Relaxed structures from a DFT study of the Ni vacancy at the antiphase boundary on (110) in NiAl (Pm-3m)

They can include metastable forms and reference structures, such as a clean host or a free molecule. Learned potentials proposed many of the starting structures, and made any amorphous part.

A guest at one site (Al72Ni71), relaxed in r2SCAN:
143
Lattice="0 8.1003 0 -8.5917 0 0 -1.4319 -2.842 24.3886" pbc="T T T"
Al -7.165 0.417 0.956
Al -4.3 0.417 0.955
Al -1.438 0.417 0.955
Ni -8.597 2.443 0.957
Ni -5.733 2.442 0.958
Ni -2.869 2.442 0.958
Al -7.164 4.468 0.954
Al -4.301 4.468 0.955
Al -1.438 4.467 0.955
Ni -8.597 6.493 0.956
Ni -5.733 6.494 0.958
Ni -2.869 6.492 0.958
Ni -8.597 0.416 2.979
Ni -5.733 0.414 2.984
Ni -2.869 0.414 2.984
Al -7.166 2.441 2.982
Al -4.301 2.441 2.979
Al -1.436 2.441 2.981
Ni -8.596 4.465 2.98
Ni -5.734 4.464 2.981
Ni -2.868 4.464 2.982
Al -7.166 6.492 2.982
Al -4.301 6.491 2.979
Al -1.436 6.492 2.982
Al -7.171 0.421 5.014
Al -4.301 0.421 5.016
Al -1.432 0.422 5.014
Ni -5.731 2.444 4.998
Ni -2.872 2.445 4.998
Ni -8.597 2.452 5.006
Al -7.163 4.471 5.01
Al -4.302 4.472 5.011
Al -1.439 4.471 5.01
Ni -8.598 6.49 5.004
Ni -5.731 6.498 4.999
Ni -2.872 6.498 4.998
Ni -5.743 0.432 7.046
Ni -2.861 0.432 7.045
Al -4.301 2.449 7.031
Al -7.161 2.451 7.022
Al -1.442 2.45 7.022
Ni -5.729 4.484 7.042
Ni -2.875 4.483 7.042
Al -7.161 6.501 7.021
Al -4.302 6.503 7.033
Al -1.442 6.5 7.022
Ni -8.598 0.431 7.067
Ni -8.598 4.476 7.053
Ni -8.598 2.451 9.031
Ni -8.598 6.458 9.025
Al -7.19 0.406 9.1
Al -4.301 0.403 9.052
Al -1.414 0.406 9.099
Ni -5.744 2.417 9.057
Ni -2.86 2.418 9.058
Al -7.157 4.458 9.068
Al -4.302 4.457 9.069
Al -1.445 4.458 9.068
Ni -5.748 6.492 9.061
Ni -2.854 6.491 9.061
Al -7.175 2.399 11.028
Al -1.428 2.4 11.029
Al -4.301 2.451 11.033
Al -7.19 6.532 11.039
Al -4.301 6.46 11.038
Al -1.414 6.531 11.039
Ni -5.689 0.396 11.065
Ni -2.913 0.397 11.066
Ni -8.597 4.455 11.067
Ni -5.752 4.45 11.07
Ni -2.85 4.451 11.069
Ni -7.165 -0.353 13.192
Ni -4.3 -0.39 13.198
Ni -1.435 -0.352 13.191
Al -5.732 1.638 13.216
Al -2.867 1.638 13.216
Ni -7.174 3.663 13.182
Ni -4.301 3.675 13.19
Ni -1.426 3.664 13.181
Al -8.595 5.706 13.227
Al -5.749 5.691 13.223
Al -2.851 5.691 13.223
Al -8.596 1.635 13.267
Al -8.596 -0.389 15.2
Al -5.73 -0.39 15.203
Al -2.869 -0.39 15.203
Ni -7.149 1.634 15.225
Ni -4.299 1.639 15.211
Ni -1.451 1.634 15.226
Al -8.596 3.661 15.203
Al -5.734 3.663 15.194
Al -2.865 3.664 15.194
Ni -7.166 5.684 15.231
Ni -4.3 5.689 15.2
Ni -1.433 5.683 15.231
Ni -7.163 -0.41 17.23
Ni -4.299 -0.416 17.231
Ni -1.436 -0.41 17.23
Al -8.596 1.621 17.241
Al -5.726 1.619 17.246
Al -2.874 1.619 17.246
Ni -7.158 3.64 17.229
Ni -4.299 3.638 17.224
Ni -1.44 3.641 17.23
Al -8.596 5.668 17.247
Al -5.729 5.669 17.243
Al -2.871 5.669 17.242
Al -8.596 -0.401 19.262
Al -5.732 -0.402 19.262
Al -2.868 -0.402 19.262
Ni -7.164 1.624 19.265
Ni -4.3 1.623 19.278
Ni -1.437 1.624 19.264
Al -8.596 3.648 19.26
Al -5.731 3.648 19.26
Al -2.869 3.648 19.261
Ni -7.164 5.674 19.272
Ni -4.3 5.674 19.27
Ni -1.437 5.675 19.27
Al -8.597 -2.423 21.292
Al -5.732 -2.423 21.292
Al -2.868 -2.423 21.292
Ni -7.165 -0.398 21.29
Ni -4.301 -0.395 21.291
Ni -1.436 -0.397 21.29
Al -8.597 1.627 21.29
Al -5.735 1.628 21.291
Al -2.866 1.628 21.292
Ni -7.165 3.654 21.29
Ni -4.3 3.654 21.289
Ni -1.436 3.655 21.29
Ni -7.165 -2.424 23.317
Ni -4.3 -2.424 23.314
Ni -1.436 -2.424 23.316
Al -8.596 -0.399 23.317
Al -5.733 -0.399 23.318
Al -2.868 -0.399 23.317
Ni -7.164 1.626 23.314
Ni -4.301 1.626 23.314
Ni -1.437 1.625 23.318
Al -8.596 3.651 23.317
Al -5.733 3.652 23.318
Al -2.869 3.651 23.317

A guest at one site (Al72Ni71), relaxed in r2SCAN:
143
Lattice="0 8.1003 0 -8.5917 0 0 -1.4319 -2.842 24.3886" pbc="T T T"
Al -7.165 0.415 0.958
Al -4.301 0.415 0.955
Al -1.436 0.415 0.958
Ni -8.597 2.44 0.953
Ni -5.732 2.44 0.964
Ni -2.869 2.44 0.965
Al -7.165 4.465 0.959
Al -4.301 4.465 0.956
Al -1.436 4.465 0.959
Ni -8.597 6.49 0.958
Ni -5.734 6.49 0.958
Ni -2.869 6.491 0.959
Ni -8.596 0.406 2.985
Ni -5.73 0.413 2.98
Ni -2.872 0.413 2.98
Al -7.171 2.438 2.988
Al -4.301 2.438 2.994
Al -1.431 2.438 2.988
Ni -8.597 4.468 2.989
Ni -5.729 4.458 2.983
Ni -2.872 4.459 2.983
Al -7.163 6.488 2.985
Al -4.301 6.487 2.983
Al -1.438 6.488 2.984
Al -7.158 0.416 5.003
Al -4.301 0.419 5.02
Al -1.444 0.416 5.003
Ni -8.597 2.44 5.03
Ni -5.747 2.441 5.016
Ni -2.855 2.441 5.015
Al -7.158 4.465 5.007
Al -4.301 4.463 5.023
Al -1.444 4.464 5.007
Ni -8.597 6.489 5.029
Ni -5.725 6.492 5.006
Ni -2.875 6.491 5.005
Ni -8.597 0.387 7.003
Al -4.301 2.443 7.017
Ni -8.597 4.5 7.012
Al -7.151 6.492 7.03
Al -4.301 6.492 7.035
Al -1.45 6.492 7.03
Ni -5.75 0.437 7.051
Ni -2.852 0.436 7.051
Al -7.201 2.441 7.079
Al -1.402 2.441 7.079
Ni -5.749 4.459 7.059
Ni -2.855 4.459 7.059
Ni -5.687 2.424 9.048
Ni -2.917 2.425 9.049
Ni -8.597 6.476 9.048
Al -7.201 0.437 9.06
Al -4.301 0.383 9.065
Al -1.402 0.437 9.06
Al -7.202 4.411 9.066
Al -1.401 4.411 9.066
Al -4.301 4.467 9.071
Ni -5.756 6.474 9.053
Ni -2.847 6.474 9.052
Al -7.219 2.431 10.972
Al -4.302 2.429 11.043
Al -1.384 2.431 10.971
Al -7.161 6.477 11.041
Al -4.301 6.481 11.029
Al -1.442 6.477 11.041
Ni -8.597 0.373 11.091
Ni -5.753 0.409 11.052
Ni -2.848 0.41 11.052
Ni -5.75 4.44 11.063
Ni -2.852 4.44 11.063
Ni -8.597 4.461 11.093
Ni -7.152 -0.373 13.208
Ni -4.301 -0.361 13.173
Ni -1.449 -0.373 13.209
Al -8.596 1.645 13.213
Al -5.744 1.656 13.214
Al -2.856 1.656 13.213
Ni -7.168 3.678 13.188
Ni -4.3 3.678 13.19
Ni -1.434 3.677 13.189
Al -8.596 5.712 13.239
Al -5.731 5.695 13.229
Al -2.87 5.694 13.229
Al -8.596 -0.375 15.203
Al -5.725 -0.374 15.202
Al -2.876 -0.373 15.201
Ni -7.165 1.652 15.209
Ni -4.3 1.65 15.203
Ni -1.435 1.652 15.209
Al -8.596 3.679 15.195
Al -5.733 3.673 15.198
Al -2.868 3.673 15.198
Ni -7.157 5.707 15.221
Ni -4.3 5.693 15.216
Ni -1.443 5.708 15.221
Ni -7.162 -0.406 17.232
Ni -4.299 -0.407 17.231
Ni -1.438 -0.406 17.23
Al -8.596 1.625 17.24
Al -5.732 1.624 17.238
Al -2.869 1.625 17.238
Ni -7.164 3.644 17.222
Ni -4.3 3.641 17.232
Ni -1.435 3.643 17.221
Al -8.596 5.675 17.244
Al -5.731 5.674 17.245
Al -2.87 5.673 17.245
Al -8.596 -0.401 19.262
Al -5.732 -0.399 19.262
Al -2.869 -0.399 19.262
Ni -7.165 1.622 19.266
Ni -4.3 1.628 19.267
Ni -1.436 1.622 19.266
Al -8.597 3.65 19.259
Al -5.734 3.65 19.259
Al -2.866 3.65 19.26
Ni -7.165 5.675 19.272
Ni -4.3 5.676 19.271
Ni -1.436 5.675 19.272
Al -8.596 -2.42 21.293
Al -5.733 -2.42 21.294
Al -2.869 -2.42 21.293
Ni -7.164 -0.393 21.293
Ni -4.301 -0.393 21.291
Ni -1.436 -0.393 21.293
Al -8.597 1.631 21.29
Al -5.733 1.63 21.291
Al -2.869 1.631 21.291
Ni -7.164 3.657 21.288
Ni -4.3 3.658 21.288
Ni -1.437 3.658 21.294
Ni -7.164 -2.422 23.318
Ni -4.3 -2.425 23.318
Ni -1.437 -2.423 23.317
Al -8.595 -0.398 23.32
Al -5.732 -0.398 23.321
Al -2.87 -0.398 23.319
Ni -7.164 1.626 23.317
Ni -4.301 1.625 23.318
Ni -1.436 1.626 23.316
Al -8.595 3.652 23.318
Al -5.733 3.652 23.318
Al -2.87 3.651 23.318

A guest at one site (Al72Ni71), relaxed in r2SCAN:
143
Lattice="0 8.1003 0 -8.5917 0 0 -1.4319 -2.842 24.3886" pbc="T T T"
Al -7.17 0.416 0.962
Al -4.3 0.416 0.968
Al -1.431 0.417 0.962
Ni -8.596 2.445 0.962
Ni -5.73 2.439 0.958
Ni -2.872 2.44 0.958
Al -7.164 4.466 0.96
Al -4.301 4.467 0.959
Al -1.437 4.466 0.96
Ni -8.597 6.487 0.961
Ni -5.731 6.494 0.958
Ni -2.871 6.494 0.958
Ni -8.596 0.416 3.006
Ni -5.746 0.415 2.995
Ni -2.855 0.414 2.994
Al -7.16 2.441 2.978
Al -4.3 2.438 2.992
Al -1.441 2.441 2.978
Ni -8.597 4.467 3.011
Ni -5.728 4.465 2.987
Ni -2.873 4.464 2.986
Al -7.16 6.492 2.977
Al -4.301 6.494 2.991
Al -1.441 6.492 2.978
Al -4.301 0.421 4.997
Ni -5.748 2.432 5.015
Ni -2.854 2.432 5.015
Ni -8.596 2.469 4.982
Al -7.153 4.47 5.015
Al -4.301 4.471 5.016
Al -1.449 4.47 5.015
Ni -8.596 6.471 4.979
Ni -5.747 6.509 5.014
Ni -2.853 6.509 5.014
Al -7.197 0.42 5.056
Al -1.405 0.42 5.055
Ni -5.682 0.428 7.036
Ni -2.921 0.429 7.037
Al -7.2 2.404 7.028
Al -1.402 2.404 7.028
Al -4.301 2.47 7.025
Ni -8.598 4.478 7.039
Ni -5.758 4.48 7.04
Ni -2.846 4.48 7.039
Al -7.197 6.539 7.025
Al -4.301 6.479 7.026
Al -1.404 6.539 7.025
Al -7.196 0.41 9.013
Al -1.406 0.41 9.013
Ni -5.749 2.422 9.038
Ni -2.854 2.422 9.038
Ni -5.75 6.497 9.038
Ni -2.853 6.498 9.037
Al -4.302 0.408 9.076
Ni -8.598 2.459 9.071
Al -7.157 4.458 9.062
Al -4.301 4.46 9.057
Al -1.446 4.458 9.062
Ni -8.598 6.459 9.068
Ni -8.597 0.411 11.043
Al -7.164 2.439 11.038
Al -4.302 2.428 11.024
Al -1.439 2.438 11.038
Al -7.164 6.486 11.038
Al -4.302 6.49 11.022
Al -1.44 6.486 11.038
Ni -5.752 0.405 11.058
Ni -2.85 0.404 11.057
Ni -8.597 4.463 11.052
Ni -5.727 4.453 11.068
Ni -2.875 4.452 11.067
Ni -7.169 -0.373 13.19
Ni -4.301 -0.372 13.185
Ni -1.434 -0.374 13.19
Al -8.596 1.643 13.225
Al -5.732 1.644 13.227
Al -2.869 1.644 13.226
Ni -7.165 3.679 13.194
Ni -4.301 3.673 13.191
Ni -1.437 3.679 13.194
Al -8.596 5.692 13.229
Al -5.73 5.696 13.229
Al -2.871 5.695 13.228
Al -8.596 -0.385 15.202
Al -5.732 -0.385 15.199
Al -2.869 -0.384 15.199
Ni -7.165 1.641 15.212
Ni -4.3 1.64 15.217
Ni -1.435 1.64 15.212
Al -8.596 3.666 15.204
Al -5.733 3.665 15.201
Al -2.868 3.665 15.201
Ni -7.164 5.691 15.218
Ni -4.299 5.691 15.217
Ni -1.437 5.691 15.216
Ni -7.164 -0.418 17.229
Ni -4.3 -0.414 17.228
Ni -1.436 -0.419 17.229
Al -8.597 1.615 17.243
Al -5.733 1.616 17.242
Al -2.867 1.615 17.243
Ni -7.163 3.633 17.232
Ni -4.299 3.634 17.229
Ni -1.437 3.633 17.232
Al -8.597 5.665 17.245
Al -5.732 5.666 17.244
Al -2.868 5.666 17.244
Al -8.596 -0.404 19.262
Al -5.732 -0.404 19.262
Al -2.868 -0.404 19.262
Ni -7.164 1.622 19.269
Ni -4.3 1.622 19.269
Ni -1.437 1.622 19.274
Al -8.596 3.646 19.263
Al -5.732 3.646 19.263
Al -2.868 3.647 19.263
Ni -7.164 5.672 19.273
Ni -4.301 5.672 19.271
Ni -1.436 5.673 19.273
Al -8.595 -2.422 21.294
Al -5.732 -2.423 21.295
Al -2.87 -2.423 21.294
Ni -7.164 -0.396 21.293
Ni -4.301 -0.397 21.293
Ni -1.437 -0.396 21.292
Al -8.596 1.627 21.293
Al -5.733 1.627 21.293
Al -2.87 1.627 21.293
Ni -7.164 3.655 21.294
Ni -4.301 3.653 21.293
Ni -1.437 3.655 21.293
Ni -7.164 -2.425 23.322
Ni -4.301 -2.425 23.323
Ni -1.437 -2.426 23.312
Al -8.597 -0.4 23.322
Al -5.733 -0.4 23.319
Al -2.868 -0.4 23.322
Ni -7.165 1.625 23.317
Ni -4.3 1.625 23.318
Ni -1.436 1.624 23.317
Al -2.868 3.65 23.322
Al -8.597 3.65 23.322
Al -5.732 3.65 23.32

A guest at one site (Al72Ni71), relaxed in r2SCAN:
143
Lattice="0 8.1003 0 -8.5917 0 0 -1.4319 -2.842 24.3886" pbc="T T T"
Al -4.3 0.419 0.944
Ni -8.597 2.47 0.932
Ni -8.596 6.468 0.931
Al -7.198 0.419 1.004
Al -1.405 0.419 1.003
Ni -5.749 2.43 0.97
Ni -2.853 2.431 0.97
Al -7.152 4.469 0.961
Al -4.301 4.469 0.961
Al -1.449 4.469 0.96
Ni -5.748 6.509 0.971
Ni -2.853 6.508 0.972
Ni -5.685 0.417 2.979
Ni -2.917 0.418 2.98
Al -7.198 2.403 2.978
Al -1.403 2.403 2.978
Al -4.301 2.463 2.978
Ni -8.597 4.467 2.98
Ni -5.754 4.467 2.98
Ni -2.849 4.467 2.979
Al -7.199 6.536 2.979
Al -4.301 6.475 2.979
Al -1.403 6.536 2.979
Al -7.198 0.423 4.957
Al -4.302 0.424 5.017
Al -1.405 0.423 4.957
Ni -5.75 2.435 4.984
Ni -2.855 2.434 4.984
Ni -8.597 2.476 5.023
Al -7.153 4.475 5.001
Al -4.301 4.473 5
Al -1.451 4.474 5.001
Ni -8.598 6.473 5.023
Ni -5.748 6.512 4.984
Ni -2.854 6.513 4.985
Ni -8.598 0.433 7.009
Ni -5.747 0.433 7.024
Ni -2.857 0.433 7.023
Al -4.301 2.449 7.012
Al -7.159 2.451 7.026
Al -1.444 2.451 7.026
Ni -8.598 4.481 7.007
Ni -5.728 4.484 7.034
Ni -2.876 4.483 7.033
Al -7.16 6.503 7.026
Al -4.301 6.505 7.012
Al -1.443 6.502 7.026
Ni -8.598 2.433 9.044
Ni -5.731 2.427 9.048
Ni -2.871 2.427 9.049
Ni -8.597 6.474 9.044
Ni -5.731 6.48 9.048
Ni -2.873 6.481 9.048
Al -7.171 0.404 9.056
Al -4.301 0.404 9.052
Al -1.432 0.404 9.056
Al -7.165 4.454 9.059
Al -4.301 4.454 9.061
Al -1.438 4.455 9.059
Al -7.166 2.427 11.033
Al -4.301 2.427 11.035
Al -1.437 2.427 11.033
Al -7.165 6.478 11.032
Al -4.302 6.478 11.035
Al -1.437 6.478 11.032
Ni -8.597 0.394 11.074
Ni -5.732 0.397 11.065
Ni -2.869 0.397 11.066
Ni -8.596 4.446 11.07
Ni -5.733 4.446 11.069
Ni -2.868 4.446 11.07
Ni -7.164 -0.38 13.195
Ni -4.301 -0.378 13.195
Ni -1.437 -0.38 13.196
Al -8.596 1.64 13.232
Al -5.732 1.64 13.23
Al -2.867 1.639 13.231
Ni -7.164 3.67 13.197
Ni -4.3 3.672 13.196
Ni -1.438 3.671 13.197
Al -8.595 5.69 13.231
Al -5.732 5.69 13.231
Al -2.868 5.69 13.232
Al -8.596 -0.386 15.205
Al -5.732 -0.386 15.206
Al -2.868 -0.386 15.205
Ni -7.163 1.64 15.218
Ni -4.299 1.639 15.219
Ni -1.437 1.64 15.223
Al -8.595 3.664 15.205
Al -5.732 3.664 15.206
Al -2.868 3.664 15.206
Ni -7.163 5.69 15.221
Ni -4.3 5.689 15.219
Ni -1.435 5.69 15.22
Ni -7.163 -0.414 17.235
Ni -4.3 -0.415 17.235
Ni -1.435 -0.414 17.234
Al -8.595 1.618 17.247
Al -5.732 1.617 17.247
Al -2.869 1.617 17.247
Ni -7.163 3.637 17.236
Ni -4.3 3.635 17.235
Ni -1.436 3.637 17.235
Al -8.595 5.668 17.248
Al -5.732 5.667 17.249
Al -2.87 5.667 17.248
Al -8.597 -0.403 19.268
Al -5.732 -0.403 19.265
Al -2.868 -0.403 19.267
Ni -7.165 1.622 19.274
Ni -4.3 1.623 19.275
Ni -1.436 1.622 19.274
Al -8.596 3.647 19.268
Al -5.732 3.647 19.265
Al -2.868 3.647 19.268
Ni -7.164 5.672 19.279
Ni -4.301 5.673 19.28
Ni -1.436 5.672 19.269
Al -8.602 -2.422 21.301
Al -5.733 -2.422 21.306
Al -2.863 -2.421 21.301
Ni -7.162 -0.397 21.292
Ni -4.304 -0.396 21.292
Ni -1.437 -0.39 21.298
Al -8.595 1.629 21.298
Al -5.733 1.629 21.297
Al -2.869 1.629 21.298
Ni -7.162 3.657 21.293
Ni -4.303 3.657 21.293
Ni -1.437 3.65 21.297
Ni -7.178 -2.422 23.33
Ni -4.287 -2.423 23.329
Ni -1.436 -2.422 23.343
Al -8.591 -0.398 23.315
Al -5.733 -0.4 23.33
Al -2.874 -0.398 23.316
Ni -7.159 1.628 23.321
Ni -4.306 1.627 23.319
Ni -1.437 1.628 23.344
Al -8.591 3.654 23.316
Al -5.733 3.656 23.33
Al -2.874 3.653 23.316

A guest at one site (Al72Ni71), relaxed in r2SCAN:
143
Lattice="0 8.1003 0 -8.5917 0 0 -1.4319 -2.842 24.3886" pbc="T T T"
Al -4.301 0.396 0.954
Al -7.198 0.457 0.953
Al -1.404 0.457 0.953
Ni -5.684 2.441 0.954
Ni -2.918 2.441 0.955
Al -7.198 4.425 0.954
Al -1.403 4.425 0.954
Al -4.301 4.486 0.954
Ni -8.597 6.492 0.956
Ni -5.755 6.491 0.957
Ni -2.847 6.491 0.956
Al -7.198 2.441 2.927
Al -1.403 2.441 2.926
Ni -8.597 0.39 3
Ni -5.749 0.427 2.965
Ni -2.853 0.427 2.966
Al -4.301 2.44 2.988
Ni -2.854 4.45 2.966
Ni -8.598 4.489 3.002
Ni -5.749 4.45 2.965
Al -7.154 6.49 2.973
Al -4.301 6.491 2.971
Al -1.448 6.49 2.973
Al -7.162 0.422 5.009
Al -4.301 0.426 4.995
Al -1.441 0.422 5.009
Ni -8.597 2.445 4.97
Ni -5.748 2.447 4.983
Ni -2.855 2.446 4.983
Al -7.161 4.472 5.009
Al -4.301 4.469 4.995
Al -1.442 4.472 5.009
Ni -8.597 6.495 4.971
Ni -5.728 6.498 4.995
Ni -2.875 6.497 4.994
Ni -8.598 0.431 7.033
Ni -5.731 0.436 7.037
Ni -2.873 0.438 7.036
Al -7.171 2.453 7.016
Al -4.301 2.454 7.01
Al -1.432 2.454 7.016
Ni -8.598 4.49 7.033
Ni -5.731 4.483 7.036
Ni -2.873 4.483 7.037
Al -7.165 6.504 7.019
Al -4.301 6.504 7.02
Al -1.438 6.504 7.019
Ni -5.734 2.433 9.043
Ni -2.87 2.434 9.044
Ni -8.598 6.484 9.048
Ni -5.734 6.483 9.048
Ni -2.869 6.483 9.048
Al -7.166 0.408 9.061
Al -4.301 0.408 9.063
Al -1.436 0.409 9.061
Ni -8.598 2.434 9.052
Al -7.167 4.458 9.061
Al -4.301 4.458 9.063
Al -1.436 4.458 9.061
Al -7.164 2.432 11.035
Al -4.302 2.432 11.034
Al -1.438 2.432 11.036
Al -7.166 6.482 11.036
Al -4.301 6.482 11.035
Al -1.437 6.482 11.036
Ni -8.597 0.401 11.072
Ni -5.733 0.401 11.07
Ni -2.869 0.4 11.07
Ni -8.597 4.449 11.072
Ni -5.733 4.452 11.07
Ni -2.868 4.45 11.071
Ni -7.165 -0.375 13.199
Ni -4.301 -0.375 13.197
Ni -1.436 -0.376 13.199
Al -8.596 1.643 13.233
Al -5.732 1.643 13.233
Al -2.868 1.643 13.233
Ni -7.163 3.675 13.197
Ni -4.301 3.675 13.196
Ni -1.437 3.673 13.201
Al -8.596 5.692 13.233
Al -5.732 5.694 13.234
Al -2.868 5.693 13.233
Al -8.595 -0.385 15.208
Al -5.732 -0.385 15.208
Al -2.869 -0.385 15.207
Ni -7.163 1.64 15.222
Ni -4.3 1.639 15.222
Ni -1.436 1.64 15.221
Al -8.595 3.665 15.207
Al -5.732 3.665 15.207
Al -2.869 3.665 15.207
Ni -7.164 5.691 15.223
Ni -4.3 5.69 15.222
Ni -1.436 5.691 15.221
Ni -7.163 -0.415 17.24
Ni -4.3 -0.415 17.24
Ni -1.436 -0.415 17.23
Al -5.732 1.617 17.248
Ni -7.164 3.635 17.235
Ni -4.299 3.635 17.236
Ni -1.435 3.635 17.235
Al -5.732 5.667 17.248
Al -8.597 1.616 17.251
Al -2.867 1.617 17.25
Al -8.597 5.667 17.25
Al -2.867 5.667 17.25
Al -8.601 -0.404 19.271
Al -5.732 -0.404 19.277
Al -2.863 -0.404 19.271
Ni -7.161 1.618 19.273
Ni -4.303 1.619 19.273
Ni -1.437 1.626 19.279
Al -8.595 3.646 19.269
Al -5.733 3.646 19.268
Al -2.869 3.646 19.269
Ni -7.162 5.674 19.274
Ni -4.303 5.674 19.273
Ni -1.436 5.667 19.277
Al -8.591 -2.423 21.291
Al -5.733 -2.42 21.305
Al -2.874 -2.423 21.291
Ni -7.178 -0.396 21.305
Ni -4.287 -0.396 21.305
Ni -1.436 -0.396 21.317
Al -8.591 1.626 21.291
Al -5.732 1.624 21.305
Al -2.874 1.626 21.291
Ni -7.159 3.654 21.297
Ni -4.305 3.654 21.296
Ni -1.437 3.654 21.32
Ni -1.436 -2.451 23.291
Ni -7.18 -2.411 23.329
Ni -4.283 -2.412 23.329
Al -5.732 -0.4 23.307
Ni -7.18 1.611 23.33
Ni -4.286 1.611 23.33
Ni -1.436 1.65 23.293
Al -2.88 3.65 23.324
Al -8.585 3.65 23.324
Al -5.733 3.65 23.325
Al -8.629 -0.4 23.367
Al -2.836 -0.4 23.366
